Relaxed crystal structures

NaMnF3 (Pm-3m), relaxed in r2SCAN+U:
{"group": "Pm-3m", "cell": {"a": 4.138}, "sites": [["Na", "1a", 0, 0, 0], ["Mn", "1b", 0.5, 0.5, 0.5], ["F", "3c", 0, 0.5, 0.5]]}

MnPdF3 (P4/mmm), relaxed in r2SCAN+U:
{"group": "P4/mmm", "cell": {"a": 3.991, "c": 4.266}, "sites": [["Mn", "1a", 0, 0, 0], ["Pd", "1d", 0.5, 0.5, 0.5], ["F", "1b", 0, 0, 0.5], ["F", "2f", 0, 0.5, 0]]}

LiMnF3 (Pm-3m), relaxed in r2SCAN+U:
{"group": "Pm-3m", "cell": {"a": 3.612}, "sites": [["Mn", "1a", 0, 0, 0], ["Li", "1b", 0.5, 0.5, 0.5], ["F", "3c", 0, 0.5, 0.5]]}

MnCrF3 (Pm-3m), relaxed in r2SCAN+U:
{"group": "Pm-3m", "cell": {"a": 4.135}, "sites": [["Cr", "1a", 0, 0, 0], ["Mn", "1b", 0.5, 0.5, 0.5], ["F", "3c", 0, 0.5, 0.5]]}

BaMnF3 (Pm-3m), relaxed in r2SCAN+U:
{"group": "Pm-3m", "cell": {"a": 4.419}, "sites": [["Ba", "1a", 0, 0, 0], ["Mn", "1b", 0.5, 0.5, 0.5], ["F", "3c", 0, 0.5, 0.5]]}
